Relaxed structures from a DFT study of Zn on Ga's site at the Ga core of the 90° Shockley partial in GaP (F-43m)

They can include metastable forms and reference structures, such as a clean host or a free molecule. Learned potentials proposed many of the starting structures, and made any amorphous part.

The defect in the perfect supercell (Ga287P288Zn, charge -1), relaxed in r2SCAN:
576
Lattice="20.0321 -18.8864 0 20.0321 18.8864 0 0 0 15.4207" pbc="T T T"
P 20.03 -16.527 0
Ga 22.255 -15.739 0
P 15.58 -13.377 0
P 22.256 -13.379 0
Ga 17.805 -12.591 0
Ga 24.483 -12.591 0
P 11.129 -10.229 0
P 17.806 -10.23 0
P 24.482 -10.231 0
Ga 13.354 -9.443 0
Ga 20.032 -9.443 0
P 13.354 -7.081 0
P 20.031 -7.083 0
P 26.704 -7.082 0.004
Ga 8.902 -6.294 0
Ga 15.58 -6.295 0
Ga 22.259 -6.297 0
P 8.902 -3.933 0
P 15.581 -3.934 0
P 22.26 -3.936 0
Ga 24.49 -3.152 -0.001
Ga 4.448 -3.148 0
Ga 11.128 -3.145 0
Ga 17.808 -3.148 0
P 4.45 -0.787 0
P 11.129 -0.785 0
P 17.808 -0.787 0
P 24.487 -0.789 0
P 31.158 -0.783 0.004
P 37.836 -0.79 -0.001
Ga 6.676 0.002 0
Ga 13.355 0.004 0
Ga 20.035 -0.001 0
P 6.677 2.362 0
P 13.355 2.363 0
P 20.033 2.36 0
P 26.711 2.359 0
P 33.386 2.362 0
Ga 22.26 3.147 0
Ga 28.937 3.147 0
Ga 35.611 3.147 0
Ga 8.903 3.153 0
Ga 15.581 3.152 -0.001
P 8.905 5.511 -0.001
P 15.58 5.509 -0.001
P 22.259 5.508 0
P 28.935 5.509 0
Ga 17.804 6.299 0
Ga 24.484 6.295 0
Ga 31.161 6.295 0
P 17.804 8.657 -0.001
P 24.484 8.656 0
Ga 20.028 9.444 0
Ga 26.708 9.444 0
Ga 13.361 9.472 0.008
P 20.031 11.804 -0.001
P 26.709 11.805 0
Ga 15.555 12.575 0.008
Ga 22.254 12.59 0
P 22.256 14.951 0
Ga 17.792 15.731 -0.001
Ga 20.027 18.883 0
Ga 18.917 -15.741 1.927
P 18.918 -13.379 1.928
P 25.597 -13.377 1.927
Ga 14.467 -12.591 1.927
Ga 21.144 -12.592 1.927
P 14.467 -10.229 1.928
P 21.144 -10.231 1.928
P 27.825 -10.228 1.926
Ga 10.015 -9.442 1.927
Ga 16.693 -9.443 1.928
Ga 23.371 -9.444 1.927
P 10.016 -7.081 1.927
P 16.693 -7.082 1.928
P 23.367 -7.083 1.93
P 30.053 -7.079 1.919
Ga 12.241 -6.294 1.927
Ga 18.92 -6.296 1.928
Ga 25.596 -6.299 1.927
Ga 32.295 -6.312 1.908
P 5.563 -3.934 1.927
P 12.242 -3.933 1.927
P 18.921 -3.935 1.927
P 25.6 -3.936 1.927
P 32.271 -3.942 1.919
Ga 27.832 -3.155 1.919
Ga 34.494 -3.158 1.919
Ga 7.788 -3.146 1.927
Ga 14.468 -3.146 1.927
Ga 21.148 -3.149 1.927
P 1.112 -0.788 1.927
P 7.79 -0.786 1.927
P 14.468 -0.786 1.927
P 21.147 -0.788 1.927
P 27.825 -0.79 1.927
P 34.498 -0.791 1.925
Ga 3.336 0 1.928
Ga 10.015 0.003 1.927
Ga 16.695 0.001 1.927
Ga 23.375 -0.002 1.927
Ga 30.05 0.001 1.927
Ga 36.721 -0.005 1.926
P 3.338 2.361 1.927
P 10.016 2.362 1.927
P 16.694 2.36 1.927
P 23.373 2.359 1.927
P 30.047 2.364 1.93
P 36.724 2.359 1.927
Ga 5.564 3.15 1.927
Ga 18.92 3.148 1.927
Ga 25.599 3.146 1.927
Ga 32.274 3.147 1.927
Ga 12.242 3.153 1.927
P 12.242 5.511 1.926
P 18.92 5.508 1.927
P 25.597 5.508 1.927
P 32.273 5.509 1.928
Ga 7.792 6.3 1.926
Ga 14.47 6.296 1.93
Ga 21.145 6.295 1.927
Ga 27.822 6.296 1.928
P 14.47 8.649 1.929
P 21.145 8.656 1.927
P 27.822 8.657 1.927
Ga 16.691 9.444 1.929
Ga 23.369 9.443 1.927
Ga 10.023 9.45 1.92
P 16.701 11.803 1.929
P 23.371 11.804 1.927
Ga 18.919 12.588 1.93
Ga 25.595 12.592 1.927
P 18.917 14.95 1.926
Ga 21.14 15.737 1.927
Ga 28.945 -6.3 3.846
Ga 31.168 -3.156 3.847
P 20.031 -16.527 3.855
Ga 22.256 -15.739 3.855
P 15.579 -13.379 3.855
P 22.258 -13.378 3.855
Ga 17.805 -12.592 3.855
Ga 24.484 -12.59 3.855
P 11.128 -10.229 3.855
P 17.805 -10.23 3.855
P 24.485 -10.23 3.855
Ga 13.354 -9.443 3.855
Ga 20.032 -9.444 3.855
Ga 26.714 -9.442 3.853
P 13.354 -7.081 3.855
P 20.03 -7.083 3.856
P 26.712 -7.082 3.854
Ga 8.903 -6.294 3.855
Ga 15.58 -6.295 3.855
Ga 22.258 -6.297 3.856
P 8.903 -3.933 3.855
P 15.581 -3.934 3.855
P 22.26 -3.935 3.855
P 28.938 -3.937 3.853
P 35.61 -3.938 3.853
Ga 24.489 -3.151 3.854
Ga 4.449 -3.147 3.855
Ga 11.128 -3.146 3.855
Ga 17.808 -3.148 3.855
P 4.451 -0.786 3.855
P 11.129 -0.786 3.855
P 17.808 -0.788 3.854
P 24.485 -0.789 3.855
P 31.161 -0.79 3.854
P 37.836 -0.789 3.854
Ga 6.676 0.002 3.855
Ga 13.355 0.002 3.855
Ga 20.034 -0.001 3.855
Ga 26.714 -0.004 3.854
Ga 33.386 -0.006 3.853
P 6.677 2.362 3.855
P 13.355 2.362 3.855
P 20.034 2.36 3.854
P 26.71 2.359 3.855
P 33.386 2.358 3.855
Ga 15.583 3.147 3.856
Ga 22.26 3.146 3.855
Ga 28.936 3.148 3.856
Ga 35.611 3.145 3.855
Ga 8.904 3.152 3.855
P 8.904 5.511 3.854
P 15.583 5.504 3.856
P 22.259 5.507 3.854
P 28.934 5.51 3.856
Ga 11.132 6.301 3.854
Ga 17.807 6.295 3.856
Ga 24.484 6.295 3.855
Ga 31.16 6.295 3.855
P 11.131 8.659 3.853
P 17.809 8.654 3.855
P 24.484 8.656 3.855
Ga 13.36 9.445 3.853
Ga 20.032 9.442 3.856
Ga 26.709 9.444 3.855
P 13.354 11.804 3.858
P 20.037 11.803 3.857
P 26.71 11.805 3.855
Ga 15.58 12.585 3.853
Ga 22.259 12.59 3.856
P 22.257 14.951 3.855
Ga 17.801 15.734 3.854
Ga 20.028 18.884 3.855
Ga 18.917 -15.74 5.783
P 18.918 -13.379 5.783
P 25.597 -13.377 5.783
Ga 14.466 -12.592 5.783
Ga 21.144 -12.591 5.783
P 14.466 -10.23 5.783
P 21.145 -10.23 5.783
P 27.825 -10.228 5.782
Ga 10.015 -9.442 5.783
Ga 16.692 -9.443 5.783
Ga 23.372 -9.443 5.783
P 10.015 -7.081 5.783
P 16.692 -7.082 5.783
P 23.372 -7.082 5.783
P 30.049 -7.081 5.783
Ga 12.241 -6.294 5.783
Ga 18.918 -6.296 5.783
Ga 25.602 -6.298 5.783
Ga 32.28 -6.3 5.783
P 5.564 -3.934 5.783
P 12.242 -3.933 5.783
P 18.92 -3.935 5.783
P 25.6 -3.936 5.783
P 32.273 -3.937 5.783
Ga 27.83 -3.153 5.783
Ga 34.499 -3.155 5.782
Ga 7.789 -3.146 5.783
Ga 14.468 -3.146 5.783
Ga 21.147 -3.149 5.783
P 1.111 -0.788 5.783
P 7.79 -0.785 5.783
P 14.468 -0.786 5.783
P 21.146 -0.788 5.783
P 27.824 -0.79 5.783
P 34.498 -0.79 5.783
Ga 3.336 0 5.783
Ga 10.016 0.003 5.783
Ga 16.695 -0.002 5.783
Ga 23.374 -0.002 5.783
Ga 30.052 -0.005 5.782
Ga 36.722 -0.004 5.783
P 3.338 2.361 5.783
P 10.017 2.363 5.783
P 16.696 2.357 5.783
P 23.372 2.36 5.783
P 30.048 2.359 5.783
P 36.724 2.359 5.783
Ga 5.564 3.15 5.783
Ga 18.921 3.147 5.783
Ga 25.598 3.146 5.783
Ga 32.274 3.145 5.783
Ga 12.243 3.152 5.783
P 12.243 5.51 5.782
P 18.922 5.506 5.783
P 25.597 5.508 5.783
P 32.273 5.508 5.783
Ga 7.793 6.299 5.783
Ga 14.47 6.296 5.782
Ga 21.146 6.294 5.783
Ga 27.822 6.297 5.783
P 14.469 8.654 5.783
P 21.148 8.655 5.783
P 27.822 8.658 5.783
Ga 10.022 9.446 5.782
Ga 16.694 9.443 5.783
Ga 23.371 9.443 5.783
P 16.695 11.803 5.783
P 23.375 11.804 5.783
Ga 18.919 12.588 5.783
Ga 25.597 12.592 5.783
P 18.918 14.95 5.783
Ga 21.142 15.737 5.783
P 20.031 -16.527 7.71
Ga 22.256 -15.739 7.71
P 15.579 -13.379 7.71
P 22.257 -13.378 7.71
Ga 17.805 -12.592 7.71
Ga 24.484 -12.59 7.711
P 11.128 -10.229 7.71
P 17.805 -10.23 7.71
P 24.485 -10.23 7.71
Ga 13.354 -9.443 7.71
Ga 20.032 -9.444 7.71
Ga 26.714 -9.442 7.712
P 13.354 -7.081 7.71
P 20.03 -7.083 7.71
P 26.712 -7.082 7.711
Ga 8.903 -6.294 7.711
Ga 15.58 -6.295 7.711
Ga 22.258 -6.297 7.709
Ga 28.945 -6.3 7.719
P 8.903 -3.933 7.71
P 15.581 -3.934 7.71
P 22.259 -3.935 7.71
P 28.938 -3.937 7.712
P 35.61 -3.938 7.712
Ga 24.489 -3.151 7.711
Ga 31.168 -3.156 7.719
Ga 4.449 -3.147 7.71
Ga 11.128 -3.146 7.71
Ga 17.808 -3.148 7.711
P 4.451 -0.786 7.71
P 11.129 -0.786 7.71
P 17.808 -0.788 7.711
P 24.485 -0.788 7.71
P 31.161 -0.79 7.711
P 37.836 -0.789 7.711
Ga 6.676 0.002 7.71
Ga 13.355 0.002 7.71
Ga 20.034 -0.001 7.711
Ga 26.714 -0.004 7.711
Ga 33.386 -0.005 7.712
P 6.677 2.362 7.71
P 13.355 2.362 7.711
P 20.034 2.36 7.711
P 26.71 2.359 7.71
P 33.386 2.359 7.71
Ga 15.583 3.147 7.709
Ga 22.26 3.146 7.711
Ga 28.936 3.148 7.709
Ga 35.611 3.145 7.711
Ga 8.904 3.152 7.71
P 8.905 5.511 7.711
P 15.583 5.504 7.709
P 22.259 5.507 7.711
P 28.934 5.51 7.71
Ga 11.132 6.301 7.711
Ga 17.807 6.295 7.71
Ga 24.484 6.295 7.711
Ga 31.16 6.296 7.71
P 11.131 8.659 7.712
P 17.809 8.654 7.71
P 24.484 8.656 7.711
Ga 13.36 9.445 7.712
Ga 20.032 9.442 7.71
Ga 26.709 9.444 7.711
P 13.354 11.804 7.708
P 20.037 11.803 7.709
P 26.71 11.805 7.711
Ga 15.58 12.585 7.712
Ga 22.259 12.59 7.709
P 22.257 14.951 7.71
Ga 17.801 15.734 7.711
Ga 20.028 18.884 7.711
Ga 18.917 -15.741 9.638
P 18.918 -13.379 9.638
P 25.597 -13.377 9.638
Ga 14.467 -12.591 9.638
Ga 21.144 -12.592 9.638
P 14.467 -10.229 9.638
P 21.144 -10.231 9.637
P 27.825 -10.228 9.639
Ga 10.015 -9.442 9.638
Ga 16.693 -9.443 9.638
Ga 23.371 -9.444 9.638
P 10.016 -7.081 9.638
P 16.693 -7.082 9.638
P 23.367 -7.083 9.636
P 30.054 -7.079 9.646
Ga 12.241 -6.294 9.638
Ga 18.919 -6.296 9.638
Ga 25.596 -6.299 9.638
P 5.563 -3.934 9.638
P 12.242 -3.933 9.638
P 18.92 -3.935 9.638
P 25.6 -3.936 9.638
P 32.271 -3.942 9.646
Ga 27.833 -3.155 9.646
Ga 34.494 -3.157 9.645
Ga 7.789 -3.146 9.638
Ga 14.468 -3.146 9.638
Ga 21.148 -3.149 9.638
P 1.112 -0.788 9.638
P 7.79 -0.786 9.638
P 14.468 -0.786 9.638
P 21.147 -0.788 9.638
P 27.825 -0.79 9.638
P 34.498 -0.791 9.64
Ga 3.336 0 9.638
Ga 10.015 0.003 9.638
Ga 16.695 0.001 9.639
Ga 23.375 -0.002 9.639
Ga 30.05 0.001 9.638
Ga 36.721 -0.005 9.64
P 3.338 2.361 9.638
P 10.016 2.362 9.638
P 16.694 2.36 9.639
P 23.372 2.359 9.638
P 30.047 2.364 9.636
P 36.724 2.359 9.638
Ga 5.564 3.15 9.638
Ga 18.92 3.148 9.638
Ga 25.599 3.146 9.638
Ga 32.274 3.147 9.638
Ga 12.242 3.153 9.638
P 12.242 5.511 9.639
P 18.92 5.508 9.639
P 25.597 5.508 9.638
P 32.273 5.509 9.637
Ga 7.792 6.3 9.639
Ga 14.47 6.296 9.635
Ga 21.145 6.295 9.638
Ga 27.822 6.296 9.638
P 14.47 8.649 9.636
P 21.145 8.656 9.639
P 27.822 8.657 9.638
Ga 16.691 9.445 9.636
Ga 23.369 9.443 9.638
Ga 10.023 9.45 9.645
P 16.701 11.804 9.636
P 23.371 11.804 9.639
Ga 18.919 12.588 9.635
Ga 25.595 12.592 9.638
P 18.917 14.95 9.639
Ga 21.14 15.737 9.638
Ga 32.296 -6.312 9.658
P 20.031 -16.527 11.566
Ga 22.255 -15.739 11.565
P 15.58 -13.377 11.565
P 22.256 -13.379 11.565
Ga 17.805 -12.591 11.565
Ga 24.483 -12.59 11.566
P 11.129 -10.229 11.565
P 17.806 -10.23 11.565
P 24.482 -10.231 11.565
Ga 13.354 -9.442 11.566
Ga 20.032 -9.443 11.565
Ga 26.711 -9.441 11.569
P 13.354 -7.081 11.566
P 20.031 -7.083 11.565
P 26.704 -7.082 11.561
Ga 8.902 -6.294 11.566
Ga 15.58 -6.295 11.566
Ga 22.259 -6.297 11.566
Ga 28.942 -6.311 11.592
P 8.902 -3.933 11.566
P 15.581 -3.934 11.566
P 22.26 -3.936 11.565
P 28.944 -3.942 11.567
P 35.606 -3.942 11.571
Ga 24.49 -3.152 11.567
Ga 31.178 -3.15 11.592
Ga 4.448 -3.148 11.566
Ga 11.128 -3.145 11.566
Ga 17.808 -3.148 11.566
P 4.45 -0.787 11.566
P 11.129 -0.785 11.566
P 17.808 -0.787 11.566
P 24.487 -0.789 11.566
P 31.159 -0.783 11.561
P 37.836 -0.79 11.566
Ga 6.676 0.002 11.565
Ga 13.355 0.004 11.566
Ga 20.035 -0.001 11.566
Ga 26.715 -0.004 11.566
Ga 33.384 -0.003 11.569
P 6.677 2.362 11.566
P 13.355 2.363 11.566
P 20.033 2.36 11.566
P 26.711 2.359 11.565
P 33.386 2.362 11.565
Ga 22.26 3.147 11.566
Ga 28.937 3.147 11.566
Ga 35.611 3.147 11.566
Ga 8.903 3.153 11.566
Ga 15.581 3.152 11.566
P 8.905 5.511 11.566
P 15.58 5.509 11.566
P 22.259 5.508 11.566
P 28.935 5.51 11.565
Ga 11.13 6.31 11.567
Ga 17.805 6.299 11.566
Ga 24.484 6.295 11.566
Ga 31.161 6.296 11.565
P 11.133 8.664 11.571
P 17.804 8.657 11.566
P 24.484 8.656 11.566
Ga 20.028 9.444 11.566
Ga 26.708 9.444 11.566
Ga 13.361 9.472 11.557
P 13.35 11.806 11.576
P 20.031 11.804 11.566
P 26.709 11.805 11.566
Ga 15.555 12.575 11.557
Ga 22.254 12.59 11.566
P 22.256 14.951 11.566
Ga 17.792 15.732 11.567
Ga 20.027 18.884 11.566
Ga 18.918 -15.738 13.493
P 18.919 -13.377 13.493
P 25.593 -13.381 13.493
Ga 14.467 -12.591 13.493
Ga 21.145 -12.59 13.493
P 14.467 -10.229 13.493
P 21.144 -10.23 13.493
P 27.819 -10.237 13.493
Ga 10.015 -9.442 13.493
Ga 16.693 -9.443 13.493
Ga 23.372 -9.443 13.493
Ga 30.039 -9.414 13.493
P 10.016 -7.081 13.493
P 16.693 -7.082 13.493
P 23.37 -7.083 13.493
P 30.058 -7.079 13.493
Ga 12.241 -6.294 13.493
Ga 18.92 -6.296 13.493
Ga 25.6 -6.3 13.493
Zn 32.275 -6.297 13.494
P 5.563 -3.934 13.493
P 12.242 -3.933 13.493
P 18.92 -3.935 13.493
P 25.601 -3.937 13.493
P 32.274 -3.946 13.493
Ga 27.834 -3.156 13.493
Ga 7.788 -3.146 13.493
Ga 14.468 -3.146 13.493
Ga 21.148 -3.149 13.493
Ga 34.468 -3.15 13.493
P 1.11 -0.789 13.493
P 7.79 -0.785 13.493
P 14.468 -0.786 13.493
P 21.147 -0.788 13.493
P 27.826 -0.791 13.493
P 34.504 -0.783 13.493
Ga 3.334 -0.002 13.493
Ga 10.015 0.004 13.493
Ga 16.695 0.001 13.493
Ga 23.375 -0.003 13.493
Ga 30.054 -0.002 13.493
Ga 36.722 0.001 13.493
P 3.336 2.359 13.493
P 10.017 2.363 13.493
P 16.694 2.361 13.493
P 23.372 2.359 13.493
P 30.048 2.362 13.493
P 36.727 2.364 13.493
Ga 5.562 3.147 13.493
Ga 18.92 3.149 13.493
Ga 25.599 3.146 13.493
Ga 32.274 3.147 13.493
Ga 12.242 3.155 13.493
P 12.242 5.513 13.493
P 18.919 5.509 13.493
P 25.597 5.508 13.493
P 32.273 5.509 13.493
Ga 7.787 6.296 13.493
Ga 14.467 6.309 13.493
Ga 21.144 6.296 13.493
Ga 27.823 6.296 13.493
P 14.461 8.663 13.493
P 21.144 8.656 13.493
P 27.822 8.657 13.493
Ga 16.684 9.45 13.493
Ga 23.368 9.443 13.493
P 16.684 11.807 13.493
P 23.37 11.804 13.493
Ga 18.905 12.587 13.493
Ga 25.595 12.591 13.493
P 18.915 14.949 13.493
Ga 21.137 15.735 13.493
Ga 26.71 -9.441 15.417
Ga 28.942 -6.311 15.394
P 28.944 -3.942 15.419
P 35.606 -3.942 15.414
Ga 31.177 -3.15 15.394
Ga 26.715 -0.004 15.419
Ga 33.385 -0.003 15.417
Ga 11.131 6.31 15.419
P 11.133 8.664 15.414
P 13.351 11.806 15.411
